Relaxed structures from a DFT study of these cases:
- solid Pd(C8H11O2)2 (C8H11O2 has SMILES CC(=O)C1=C([O-])CCCC1); molecular crystal, 4 formula units per primitive cell
- gaseous Pd(C8H11O2)2 (C8H11O2 has SMILES CC(=O)C1=C([O-])CCCC1); 4 formula units per primitive cell

They can include metastable forms, forms that only their symmetry keeps from distorting, and reference structures, such as a clean host or a free molecule. Many lattices were held, and may come from another functional.

The crystal (Pd(C8H11O2)2), relaxed in rev-vdW-DF2 with the lattice free:
{"group": "Pbca", "cell": {"a": 6.611, "b": 15.833, "c": 14.007}, "sites": [["C", "8c", 0.0311, 0.5947, 0.8201], ["C", "8c", 0.0488, 0.7288, 0.1381], ["C", "8c", 0.0807, 0.0532, 0.3843], ["C", "8c", 0.1142, 0.5751, 0.1683], ["C", "8c", 0.1145, 0.2075, 0.4347], ["C", "8c", 0.1495, 0.5314, 0.8779], ["C", "8c", 0.1869, 0.1168, 0.4338], ["C", "8c", 0.2072, 0.6591, 0.1375], ["H", "8c", 0.0038, 0.5721, 0.7467], ["H", "8c", 0.0187, 0.2346, 0.29], ["H", "8c", 0.0568, 0.2202, 0.5076], ["H", "8c", 0.0865, 0.5761, 0.2464], ["H", "8c", 0.1135, 0.7091, 0.62], ["H", "8c", 0.1149, 0.6545, 0.8172], ["H", "8c", 0.1185, 0.1059, 0.6472], ["H", "8c", 0.1647, 0.1743, 0.1849], ["H", "8c", 0.2271, 0.5247, 0.1561], ["H", "8c", 0.2298, 0.1525, 0.0649], ["H", "8c", 0.2486, 0.2484, 0.427], ["O", "8c", 0.1493, 0.6076, 0.4836], ["O", "8c", 0.1894, 0.0631, 0.9162], ["Pd", "4a", 0, 0, 0]]}

A free molecule (16 C, 22 H, 4 O and 1 Pd atoms), relaxed in rev-vdW-DF2:
43
pbc="F F F"
H 0.186 1.475 -4.081
H -0.669 3.039 -3.854
H -1.583 1.593 -4.315
H -0.186 -1.475 4.081
H 0.669 -3.039 3.854
H 1.583 -1.593 4.315
H -2.792 2.949 1.641
H -4.018 1.963 0.848
H 2.792 -2.949 -1.641
H 4.018 -1.963 -0.848
H -2.291 4.133 -2.45
H -3.124 2.791 -3.229
H 2.291 -4.133 2.45
H 3.124 -2.791 3.229
H -4.689 4.281 0.496
H -3.064 4.752 -0.035
H 4.689 -4.281 -0.496
H 3.064 -4.752 0.035
H -4.64 4.389 -2.004
H -4.823 2.7 -1.494
H 4.64 -4.389 2.004
H 4.823 -2.7 1.494
O -0.069 0.719 -1.844
O 0.069 -0.719 1.844
O -1.474 1.166 0.622
O 1.474 -1.166 -0.622
C -0.92 1.591 -2.257
C 0.92 -1.591 2.257
C -2.138 1.978 -0.128
C 2.138 -1.978 0.128
C -1.952 2.209 -1.508
C 1.952 -2.209 1.508
C -0.731 1.949 -3.713
C 0.731 -1.949 3.713
C -3.218 2.703 0.655
C 3.218 -2.703 -0.655
C -2.851 3.199 -2.243
C 2.851 -3.199 2.243
C -3.798 3.925 -0.047
C 3.798 -3.925 0.047
C -4.129 3.561 -1.488
C 4.129 -3.561 1.488
Pd 0 0 0
